Relaxed structures from a DFT study of these cases:
- an O vacancy with added 2 F near the interface of amorphous Al2O3 on amorphous InGaZnO4
- an O vacancy near the interface of amorphous Al2O3 on amorphous InGaZnO4

They can include metastable forms and reference structures, such as a clean host or a free molecule. Learned potentials proposed many of the starting structures, and made any amorphous part.

A periodic cell (Al52F2Ga20In20O157Zn20), relaxed in r2SCAN:
271
Lattice="11 0 0 0 11 0 0 0 25.6374" pbc="T T T"
O 7.573 9.48 0.248
O 0.266 9.909 0.246
Ga 8.257 3.733 0.318
In 2.561 3.949 0.5
Zn 6.856 0.244 0.576
O 5.7 7.175 0.645
Zn 3.581 0.517 0.671
Ga 5.688 5.299 1.105
O 8.957 5.315 1.065
In 3.573 7.509 1.076
O 1.379 7.698 1.112
In 9.406 9.073 1.117
O 5.886 3.235 1.178
In 10.941 6.126 1.152
O 3.831 5.389 1.32
O 3.362 9.745 1.539
O 3.093 2.201 1.602
O 9.041 2.648 1.613
Zn 10.948 2.872 1.644
O 0.407 0.958 1.744
Zn 1.491 9.62 1.822
O 5.655 0.306 2.14
O 0.91 4.448 2.181
Ga 5.838 2.07 2.554
O 9.702 7.485 2.569
O 8.886 10.481 2.641
O 6.426 5.557 2.89
Zn 8.478 5.744 2.939
O 4.393 7.704 3.096
Ga 10.462 0.275 3.151
Ga 2.919 1.993 3.399
In 4.434 9.882 3.381
Zn 8.845 2.798 3.537
O 0.497 9.687 3.518
O 1.171 6.695 3.711
O 7.169 1.919 3.83
O 4.657 2.656 3.884
Ga 1.399 4.836 3.953
Ga 10.832 7.93 3.985
O 3.016 0.304 4.057
Zn 5.077 4.662 4.054
O 1.711 2.956 4.34
O 9.3 4.502 4.254
Zn 2.982 7.109 4.304
In 6.133 7.337 4.321
O 6.203 9.414 4.366
In 7.651 10.889 4.406
O 10.094 1.451 4.494
O 3.268 5.162 4.572
Zn 1.76 10.151 4.987
O 8.001 6.917 5.106
O 3.119 8.809 5.184
Ga 5.774 2.317 5.504
Zn 0.116 2.791 5.604
O 6.261 4.115 5.555
O 0.843 4.793 5.838
O 10.782 8.059 5.792
O 8.935 10.102 5.861
In 8.285 4.971 5.989
O 6.684 0.849 6.08
O 5.199 6.776 6.173
In 2.802 3.936 6.311
O 4.16 2.222 6.547
Zn 0.381 6.425 6.702
In 8.802 8.178 6.741
O 1.053 10.662 6.726
In 4.032 8.255 6.979
In 9.98 0.413 7.075
Zn 2.785 0.841 7.13
O 1.489 2.44 7.126
O 9.703 2.552 7.1
O 9.521 6.201 7.403
O 4.269 10.351 7.433
Zn 5.678 5.384 7.51
O 1.909 7.504 7.594
Ga 0.984 9.111 7.754
In 6.456 10.764 7.824
O 7.455 4.482 7.868
O 7.1 8.724 7.941
O 4.003 4.448 7.953
O 10.276 8.938 8.446
O 8.412 0.374 8.518
Ga 4.43 2.687 8.475
In 8.05 2.584 8.599
O 6.061 1.842 8.652
In 0.209 3.03 8.706
Zn 8.679 5.501 9.067
O 4.276 8.236 9.104
O 10.922 0.953 9.185
O 3.32 1.198 9.154
O 2.022 9.666 9.295
Ga 3.919 10.131 9.313
O 5.966 6.023 9.485
Zn 2.385 7.526 9.585
O 9.503 3.802 9.716
In 6.358 8.06 9.792
Zn 1.576 0.419 9.961
O 1.632 3.818 9.951
O 5.684 10.351 9.997
Ga 10.172 8.06 10.073
O 8.569 7.104 10.237
O 4.571 3.357 10.363
O 0.6 6.981 10.425
In 9.379 0.292 10.469
Zn 6.002 1.366 10.591
Ga 4.757 5.193 10.562
O 7.911 1.798 10.689
O 3.242 6.325 10.854
Ga 2.879 2.824 10.98
O 9.876 9.447 11.333
In 1.267 5.281 11.502
O 2.092 1.284 11.57
O 3.421 9.298 11.796
In 9.03 3.049 11.946
O 7.76 4.7 12.125
Zn 8.527 6.405 12.052
Ga 4.198 7.416 12.128
O 5.92 8.305 12.062
O 5.156 1.138 12.272
O 10.198 1.208 12.275
O 5.228 5.755 12.335
Zn 5.11 10.232 12.278
O 2.666 3.984 12.376
O 10.645 4.289 12.424
Ga 0.922 1.304 12.959
Ga 9.925 9.055 13.166
Al 6.491 4.934 13.268
O 8.447 7.853 13.315
Ga 2.3 9.165 13.288
O 0.563 8.197 13.416
O 7.858 1.911 13.556
O 3.152 7.443 13.596
Ga 6.035 1.903 13.67
O 5.497 3.637 13.832
Zn 3.69 4.403 13.842
O 1.397 10.759 13.838
Ga 6.726 8.394 13.86
O 6.306 10.17 14.069
Al 0.001 4.229 14.19
O 1.289 5.476 14.207
F 9.684 5.697 14.234
O 0.749 2.552 14.268
O 9.551 10.044 14.643
O 7.092 5.771 14.726
Al 0.711 7.067 14.792
In 9.205 1.088 14.893
F 9.405 3.458 14.864
O 3.119 9.391 15.076
O 3.979 5.765 15.343
O 5.577 7.706 15.259
O 5.329 1.451 15.381
Al 3.617 7.651 15.376
Al 8.706 6.481 15.564
Al 1.888 10.523 15.59
O 2.961 3.48 15.678
Al 6.16 10.916 15.67
O 10.286 7.403 15.772
Al 5.657 5.823 15.878
Al 1.253 2.538 16.05
Al 2.25 5.188 15.955
O 1.962 7.053 16.022
O 0.427 4.228 16.147
O 8.071 8.215 16.114
O 2.209 1.083 16.245
Al 9.777 9.05 16.218
O 7.791 0.278 16.291
Al 4.523 2.795 16.332
O 0.457 9.79 16.363
O 10.457 1.852 16.529
O 5.677 4.144 16.64
Al 9.702 3.561 16.739
O 8.759 5.151 16.81
O 5.507 9.791 16.816
Al 6.48 8.238 16.914
O 7.991 2.821 17.235
O 3.966 7.741 17.316
O 6.51 6.411 17.369
Al 7.22 4.398 17.489
O 2.709 10.256 17.701
Al 7.816 1.183 17.813
O 2.412 5.225 17.756
O 4.226 2.036 17.888
Al 4.161 9.381 17.855
O 1.448 2.614 18.031
Al 0.976 9.651 18.046
Al 2.592 1.125 18.113
Al 2.623 6.926 18.189
O 10.048 9.136 18.391
O 10.187 3.545 18.522
O 6.396 0.567 18.643
Al 1.089 4.345 18.598
O 1.29 8.023 18.575
Al 10.809 1.816 18.661
O 6.757 8.54 18.681
O 0.793 0.234 18.832
O 9.244 0.858 18.79
O 0.027 5.764 18.832
Al 7.153 6.799 19.091
O 7.461 4.779 19.23
Al 10.628 7.46 19.214
Al 9.387 5.066 19.287
O 8.891 6.848 19.304
Al 5.061 1.575 19.445
O 4.522 9.388 19.624
Al 9.424 10.312 19.619
O 3.381 6.769 19.843
Al 6.337 9.992 19.785
O 3.298 0.951 19.85
O 1.817 4.269 20.295
O 5.899 6.405 20.3
O 0.397 1.944 20.449
O 5.966 2.848 20.414
O 7.949 10.203 20.499
Al 0.922 0.218 20.711
Al 4.777 7.778 20.687
Al 6.099 4.656 20.767
O 2.045 9.796 20.829
O 5.513 0.405 20.869
Al 3.722 10.534 20.915
O 9.735 4.726 20.975
Al 2.896 5.516 20.98
O 0.051 7.497 20.954
O 10.411 10.344 21.044
O 6.152 8.796 21.424
Al 1.269 3.034 21.459
O 4.316 4.604 21.584
Al 1.625 8.192 21.732
Al 6.558 1.693 21.8
Al 0.017 5.818 21.822
O 3.571 8.216 21.979
O 1.781 6.304 22.108
Al 7.546 9.621 22.119
O 8.232 2.356 22.237
O 7.153 4.887 22.271
Al 8.826 4.206 22.411
O 0.955 0.476 22.521
O 2.661 2.47 22.478
O 0.429 4.006 22.637
O 3.815 10.934 22.728
Al 4.098 3.418 22.897
Al 10.566 10.239 22.855
O 6.939 0.112 22.978
O 9.016 9.087 22.974
O 5.586 2.475 23.085
O 9.756 5.967 23.1
Al 2.429 0.867 23.299
O 0.725 8.854 23.255
O 4.989 6.425 23.587
Al 4.114 7.897 23.61
Al 6.548 5.769 23.704
Al 5.302 10.819 23.693
Al 9.245 7.485 23.776
Al 8.689 1.728 23.854
O 9.968 0.523 24.173
O 9.29 3.546 24.188
O 7.546 7.177 24.186
O 5.341 9.12 24.233
Al 0.08 3.928 24.329
O 4.032 3.509 24.668
O 2.804 8.041 24.744
O 2.135 0.537 24.963
Al 5.692 2.684 24.986
Al 1.024 8.394 25.002
O 5.154 0.847 25.132
O 7.476 1.954 25.149
O 6.669 4.6 25.072
O 0.983 5.138 25.209
O 10.234 7.678 25.241
Al 6.543 8.234 25.207
O 0.539 2.564 25.342
Al 0.432 0.734 25.51

A periodic cell (Al52F2Ga20In20O157Zn20), relaxed in r2SCAN:
271
Lattice="11 0 0 0 11 0 0 0 25.6374" pbc="T T T"
O 7.568 9.474 0.231
O 0.268 9.904 0.229
Ga 8.28 3.728 0.307
In 2.562 3.948 0.492
Zn 6.888 0.238 0.636
Zn 3.539 0.531 0.668
O 5.709 7.183 0.666
Ga 5.689 5.296 1.082
O 8.966 5.305 1.077
In 10.941 6.128 1.145
In 3.578 7.512 1.07
O 1.384 7.702 1.112
In 9.404 9.079 1.078
O 5.842 3.215 1.171
O 3.833 5.386 1.311
O 3.077 2.196 1.626
O 9.052 2.644 1.618
Zn 10.96 2.878 1.629
O 3.346 9.79 1.573
O 0.384 0.954 1.742
Zn 1.468 9.625 1.823
O 0.916 4.456 2.17
O 5.795 0.272 2.302
O 9.665 7.506 2.542
Ga 5.817 2.088 2.564
O 8.833 10.535 2.559
O 6.412 5.547 2.869
Zn 8.46 5.77 2.941
Ga 10.407 0.283 3.136
O 4.339 7.701 3.088
Ga 2.876 2.007 3.424
Zn 8.86 2.83 3.532
O 0.441 9.7 3.502
In 4.323 9.878 3.452
O 1.109 6.706 3.701
O 7.162 2.029 3.837
O 4.625 2.665 3.889
Zn 5.031 4.675 3.994
Ga 1.364 4.86 3.953
Ga 10.772 7.947 3.969
O 2.936 0.338 4.134
In 7.466 10.899 4.234
O 1.662 2.99 4.343
O 9.339 4.521 4.257
Zn 2.925 7.114 4.288
In 6.077 7.33 4.307
O 10.103 1.432 4.542
O 3.237 5.174 4.548
O 6.071 9.401 4.456
Zn 1.644 10.162 5.032
O 7.958 6.909 5.05
O 3.019 8.829 5.146
Ga 5.77 2.386 5.503
O 6.212 4.2 5.544
Zn 0.127 2.892 5.625
O 8.805 10.072 5.653
O 10.709 8.092 5.769
O 0.858 4.865 5.874
O 6.697 0.908 6.029
In 8.289 4.991 5.973
O 5.096 6.811 6.134
In 2.813 4.005 6.33
O 4.173 2.291 6.56
In 9.819 0.504 6.712
Zn 0.346 6.502 6.728
In 8.746 8.215 6.684
O 0.887 10.716 6.74
In 3.942 8.298 6.952
Zn 2.775 0.892 7.085
O 1.521 2.481 7.133
O 9.745 2.611 7.078
O 4.212 10.405 7.336
Zn 5.66 5.388 7.399
O 9.46 6.247 7.385
O 1.819 7.632 7.61
O 7.45 4.449 7.83
O 7.055 8.791 7.84
In 6.45 10.824 7.758
Ga 0.853 9.227 7.865
O 3.994 4.49 7.987
O 8.482 0.414 8.401
Ga 4.427 2.712 8.501
O 10.165 8.907 8.534
O 6.086 1.885 8.642
In 8.096 2.58 8.564
In 0.274 3.042 8.731
Zn 8.565 5.566 9.031
O 3.331 1.195 9.132
O 4.235 8.333 9.072
Ga 3.906 10.233 9.225
O 5.952 6.101 9.306
O 1.986 9.756 9.315
O 10.949 1.101 9.469
O 9.523 3.88 9.648
Zn 2.304 7.639 9.596
In 6.331 8.145 9.69
O 5.694 10.422 9.894
O 1.643 3.863 10.032
Zn 1.634 0.493 10.073
Ga 10.027 7.974 10.151
O 4.574 3.403 10.348
O 8.367 7.092 10.27
In 9.374 0.215 10.447
Ga 4.749 5.267 10.399
O 0.551 7.017 10.461
Zn 6.06 1.397 10.573
O 7.991 1.783 10.686
O 3.235 6.4 10.769
Ga 2.907 2.947 11.11
O 9.808 9.401 11.388
In 1.343 5.387 11.572
O 2.115 1.398 11.673
In 9.295 3.147 11.681
O 3.359 9.315 11.801
Zn 7.546 6.337 12.01
Ga 4.245 7.51 12.001
O 5.928 8.474 11.984
O 5.432 5.933 12.066
O 5.106 1.184 12.206
Zn 5.025 10.284 12.268
O 2.858 4.184 12.436
O 7.943 4.522 12.391
O 10.078 1.211 12.501
O 10.831 4.262 12.467
Ga 0.894 1.276 13.018
Ga 9.842 8.861 13.195
O 8.306 7.742 13.274
Ga 2.259 9.068 13.305
Zn 4.247 4.93 13.444
O 3.273 7.383 13.535
O 0.54 8.088 13.503
Ga 5.796 1.916 13.695
Ga 6.717 8.48 13.829
O 1.383 10.701 13.826
O 7.652 2.15 13.855
O 5.663 3.727 13.944
Al 7.44 4.006 13.979
O 6.268 10.24 14.053
Al 0.088 4.223 14.244
O 0.775 2.542 14.298
O 1.386 5.438 14.302
F 9.897 5.789 14.377
O 9.509 9.927 14.644
In 9.21 1.012 14.768
F 9.291 3.594 14.824
Al 0.682 6.969 14.914
O 7.363 5.49 15.007
O 3.133 9.342 15.039
O 5.699 7.625 15.202
O 4.095 5.74 15.303
Al 3.697 7.618 15.347
O 5.21 1.415 15.402
Al 1.897 10.483 15.572
Al 6.147 10.934 15.683
O 2.933 3.42 15.775
Al 5.771 5.722 15.849
Al 8.811 6.426 15.792
Al 2.426 5.138 15.871
O 2.063 7.034 16.023
O 10.366 7.37 16.016
Al 1.268 2.51 16.067
O 0.352 4.153 16.174
O 8.129 8.158 16.197
O 7.788 0.277 16.254
O 2.191 1.028 16.259
Al 9.796 9.034 16.286
O 10.386 1.798 16.421
Al 4.475 2.786 16.377
O 0.47 9.782 16.366
O 5.668 4.093 16.723
Al 9.711 3.477 16.793
O 5.533 9.743 16.783
Al 6.504 8.185 16.915
O 8.863 5.112 17.074
O 7.981 2.805 17.247
O 4.045 7.712 17.29
O 6.538 6.362 17.393
Al 7.211 4.373 17.568
O 2.439 5.193 17.706
O 2.741 10.21 17.708
Al 7.846 1.149 17.792
O 4.22 1.98 17.919
Al 4.201 9.349 17.852
O 1.431 2.553 18.041
Al 1.004 9.625 18.043
Al 2.594 1.074 18.123
Al 2.643 6.902 18.109
O 10.066 9.124 18.393
Al 1.117 4.315 18.547
O 1.311 7.991 18.547
O 6.419 0.538 18.638
O 10.209 3.466 18.564
O 6.758 8.514 18.688
O 9.267 0.824 18.789
Al 10.836 1.78 18.753
O 0.061 5.726 18.833
O 0.821 0.195 18.856
Al 7.166 6.783 19.118
Al 9.4 5.043 19.214
Al 10.651 7.428 19.185
O 7.439 4.749 19.297
O 8.907 6.832 19.29
Al 5.069 1.54 19.456
O 4.538 9.368 19.626
Al 9.441 10.281 19.629
O 3.397 6.748 19.798
Al 6.355 9.968 19.788
O 3.295 0.914 19.881
O 1.852 4.223 20.258
O 5.91 6.395 20.327
O 5.957 2.817 20.435
O 0.418 1.894 20.498
O 7.964 10.179 20.509
Al 0.956 0.171 20.733
Al 4.779 7.756 20.671
Al 6.116 4.636 20.767
O 2.07 9.751 20.843
O 5.529 0.374 20.873
O 9.727 4.721 20.938
Al 2.91 5.492 20.933
O 0.053 7.489 20.932
Al 3.744 10.502 20.93
O 10.429 10.318 21.052
Al 1.295 3.027 21.449
O 6.156 8.78 21.433
O 4.324 4.592 21.588
Al 1.631 8.151 21.718
Al 6.56 1.671 21.806
Al 0.008 5.804 21.773
O 3.583 8.165 21.977
O 1.781 6.266 22.061
Al 7.548 9.605 22.128
O 8.234 2.337 22.235
O 7.157 4.859 22.285
Al 8.839 4.189 22.382
O 0.976 0.416 22.545
O 2.667 2.453 22.485
O 0.421 3.984 22.613
O 3.836 10.916 22.75
Al 4.106 3.402 22.896
Al 10.575 10.207 22.858
O 6.95 0.099 22.996
O 9.021 9.071 22.983
O 5.582 2.433 23.107
O 9.77 5.948 23.082
O 0.725 8.807 23.249
Al 2.443 0.851 23.301
O 4.999 6.402 23.638
Al 4.128 7.875 23.609
Al 6.563 5.748 23.709
Al 5.318 10.807 23.725
Al 9.26 7.462 23.765
Al 8.683 1.713 23.854
O 9.969 0.514 24.175
O 9.293 3.537 24.185
O 7.562 7.156 24.191
O 5.348 9.101 24.233
Al 0.083 3.929 24.308
O 4.032 3.485 24.672
O 2.818 8.043 24.748
O 2.129 0.542 24.966
Al 5.69 2.656 25.001
Al 1.032 8.38 24.994
O 6.681 4.593 25.092
O 5.169 0.812 25.195
O 7.482 1.946 25.164
O 0.986 5.138 25.197
O 10.242 7.662 25.236
Al 6.549 8.216 25.201
O 0.542 2.568 25.335
Al 0.418 0.735 25.496

A periodic cell (Al52F2Ga20In20O157Zn20), relaxed in r2SCAN:
271
Lattice="11 0 0 0 11 0 0 0 25.6374" pbc="T T T"
O 0.277 9.91 0.239
Ga 8.259 3.747 0.335
O 7.573 9.487 0.255
In 2.557 3.945 0.511
Zn 6.871 0.259 0.586
Zn 3.624 0.512 0.705
O 5.698 7.176 0.659
Ga 5.685 5.296 1.125
O 8.953 5.322 1.097
In 3.569 7.502 1.091
O 1.377 7.693 1.12
In 9.408 9.071 1.125
O 5.891 3.237 1.191
In 10.94 6.122 1.165
O 3.828 5.385 1.327
O 3.368 9.73 1.548
O 3.109 2.204 1.615
O 9.05 2.644 1.608
Zn 10.953 2.872 1.65
O 0.419 0.961 1.746
Zn 1.497 9.617 1.823
O 5.625 0.313 2.122
O 0.917 4.447 2.177
Ga 5.821 2.069 2.565
O 9.71 7.488 2.582
O 8.884 10.488 2.626
O 6.417 5.54 2.907
Zn 8.48 5.752 2.981
Ga 10.464 0.266 3.143
O 4.382 7.684 3.107
Ga 2.916 1.986 3.408
In 4.434 9.862 3.394
Zn 8.836 2.784 3.53
O 0.498 9.68 3.516
O 1.171 6.674 3.728
O 7.157 1.911 3.834
O 4.65 2.649 3.905
Ga 1.386 4.813 3.969
Ga 10.845 7.922 3.998
O 3.025 0.296 4.06
Zn 5.066 4.655 4.081
O 1.676 2.928 4.322
O 9.306 4.476 4.261
Zn 2.988 7.081 4.334
In 6.14 7.326 4.31
O 6.227 9.401 4.328
In 7.662 10.888 4.414
O 10.066 1.429 4.481
O 3.249 5.127 4.601
Zn 1.772 10.14 4.98
O 8.007 6.869 5.09
O 3.121 8.793 5.195
Ga 5.764 2.297 5.524
Zn 0.112 2.729 5.599
O 6.245 4.103 5.588
O 10.782 8.035 5.808
O 0.824 4.752 5.852
O 8.926 10.065 5.853
In 8.319 4.928 6.013
O 6.676 0.826 6.089
O 5.166 6.741 6.121
In 2.781 3.918 6.353
O 4.15 2.214 6.568
Zn 0.355 6.378 6.721
In 8.783 8.138 6.738
O 1.03 10.637 6.703
In 4.034 8.21 6.999
In 9.963 0.351 7.103
Zn 2.782 0.787 7.127
O 1.487 2.391 7.113
O 9.691 2.496 7.093
Zn 5.69 5.316 7.416
O 9.504 6.166 7.429
O 4.277 10.307 7.413
O 1.889 7.461 7.563
Ga 0.937 9.056 7.68
In 6.455 10.705 7.823
O 7.475 4.417 7.871
O 7.085 8.664 7.923
O 3.997 4.422 8.009
O 10.232 8.927 8.406
O 8.401 0.333 8.533
Ga 4.41 2.613 8.5
In 8.032 2.531 8.615
O 6.048 1.794 8.672
In 0.173 2.975 8.672
O 3.304 1.103 9.13
Zn 8.616 5.465 9.126
O 4.271 8.205 9.12
O 10.917 0.914 9.197
O 2 9.62 9.233
O 5.906 5.99 9.337
Ga 3.93 10.092 9.307
Zn 2.28 7.597 9.563
O 9.5 3.747 9.735
In 6.398 7.975 9.81
O 1.579 3.794 9.9
Zn 1.571 0.342 9.962
Ga 10.06 8.05 10.041
O 5.71 10.291 9.962
O 4.479 3.312 10.341
Ga 4.567 5.182 10.265
O 8.518 7.054 10.286
O 0.501 6.999 10.397
In 9.386 0.283 10.497
Zn 6.01 1.227 10.589
O 7.902 1.738 10.706
O 3.087 6.316 10.734
Ga 2.808 2.821 10.979
O 9.98 9.466 11.307
In 1.192 5.29 11.382
O 2.057 1.264 11.547
O 3.39 9.275 11.8
In 8.997 3.056 11.932
O 7.7 4.669 11.934
Ga 4.131 7.378 12.017
O 5.892 8.189 12.014
O 5.023 5.66 12.065
O 5.185 1.024 12.277
O 10.193 1.269 12.336
Zn 8.887 6.141 12.269
O 2.493 3.969 12.356
Zn 5.154 10.108 12.387
O 10.459 4.594 12.453
Al 6.334 4.933 12.949
Ga 0.947 1.308 12.981
Ga 9.962 8.993 13.123
O 8.547 7.81 13.179
Ga 2.294 9.102 13.337
Ga 6.013 1.948 13.603
O 7.843 2 13.554
O 3.243 7.431 13.591
O 0.568 8.157 13.608
O 5.403 3.655 13.691
Zn 3.61 4.544 13.726
Ga 6.776 8.07 13.784
O 1.424 10.764 13.85
O 6.387 9.955 14.047
O 0.759 2.633 14.222
Al 0.046 4.334 14.209
O 1.455 5.442 14.302
O 6.823 5.984 14.251
F 10.102 5.932 14.483
O 9.599 10.07 14.551
In 9.243 1.126 14.783
F 9.434 3.612 14.852
Al 0.581 6.954 14.974
O 3.108 9.371 15.106
O 5.391 1.436 15.315
O 4.037 5.784 15.349
Al 3.647 7.646 15.385
O 5.604 7.757 15.356
Al 1.915 10.55 15.603
Al 6.225 10.873 15.56
O 3.02 3.481 15.667
Al 5.766 5.865 15.691
Al 1.307 2.559 16.006
Al 2.365 5.181 15.961
O 1.997 7.041 16.091
Al 9.821 9.232 16.137
O 7.845 0.291 16.215
O 2.281 1.119 16.211
O 0.483 4.221 16.223
O 10.38 7.523 16.238
Al 4.598 2.808 16.252
O 10.49 1.843 16.425
O 8.16 8.466 16.401
O 0.446 9.947 16.424
O 5.791 4.185 16.506
Al 9.776 3.509 16.717
O 5.516 9.895 16.827
Al 8.863 6.851 16.895
Al 6.443 8.337 16.904
O 8.876 5.077 16.965
O 8.041 2.789 17.233
O 6.788 6.441 17.205
O 4.044 7.775 17.34
Al 7.26 4.34 17.467
O 2.724 10.306 17.699
Al 7.875 1.138 17.768
O 4.327 2.08 17.844
O 2.501 5.212 17.774
Al 4.175 9.431 17.859
O 1.49 2.597 18.039
Al 2.675 1.175 18.084
Al 2.678 6.937 18.139
Al 0.994 9.701 18.096
O 10.247 3.506 18.532
Al 1.144 4.342 18.555
O 1.394 8.062 18.582
O 10.183 9.179 18.577
O 6.471 0.564 18.656
Al 10.875 1.811 18.729
O 6.65 8.487 18.711
O 9.295 0.853 18.781
O 0.072 5.777 18.819
O 8.91 6.883 18.803
O 0.838 0.26 18.915
Al 7.098 6.765 19.059
O 7.452 4.832 19.202
Al 9.426 5.027 19.164
Al 10.759 7.508 19.173
Al 5.135 1.601 19.416
O 4.513 9.438 19.643
Al 9.469 10.349 19.689
O 3.375 1.008 19.815
O 3.417 6.781 19.827
Al 6.342 10.002 19.799
O 1.829 4.279 20.286
O 5.91 6.413 20.318
O 6.004 2.878 20.413
O 0.405 1.967 20.507
O 7.967 10.143 20.493
Al 4.771 7.807 20.684
Al 0.923 0.245 20.784
Al 6.087 4.668 20.808
O 5.556 0.436 20.867
O 9.659 4.867 20.902
O 0.008 7.538 20.93
O 2.063 9.842 20.867
Al 3.743 10.604 20.906
Al 2.899 5.54 20.956
O 10.395 10.426 21.141
O 6.14 8.815 21.446
Al 1.277 3.081 21.475
O 4.313 4.622 21.588
Al 1.629 8.223 21.745
Al 6.58 1.722 21.81
Al 10.982 5.871 21.78
O 3.56 8.198 21.99
O 1.748 6.32 22.061
Al 7.549 9.631 22.135
O 8.259 2.387 22.241
O 7.16 4.904 22.287
Al 8.858 4.253 22.398
O 2.645 2.522 22.519
O 0.98 0.49 22.591
O 0.323 4.025 22.596
O 3.838 10.982 22.722
Al 4.106 3.45 22.916
Al 10.568 10.264 22.922
O 6.953 0.131 22.979
O 9.011 9.1 23.009
O 5.598 2.511 23.084
O 9.739 5.996 23.079
Al 2.458 0.902 23.34
O 0.719 8.85 23.265
O 4.991 6.42 23.599
Al 4.118 7.894 23.619
Al 6.553 5.773 23.728
Al 5.318 10.827 23.696
Al 9.237 7.498 23.797
Al 8.705 1.766 23.868
O 9.969 0.547 24.207
O 9.29 3.577 24.21
O 7.543 7.183 24.208
O 5.341 9.127 24.237
Al 0.08 3.938 24.323
O 4.04 3.519 24.684
O 2.805 8.033 24.75
O 2.171 0.548 25
Al 5.702 2.696 24.996
Al 1.028 8.385 25.012
O 5.168 0.86 25.126
O 6.671 4.606 25.09
O 7.481 1.969 25.152
O 0.985 5.15 25.196
Al 6.538 8.243 25.226
O 0.563 2.576 25.332
O 10.234 7.675 25.254
Al 0.457 0.743 25.523
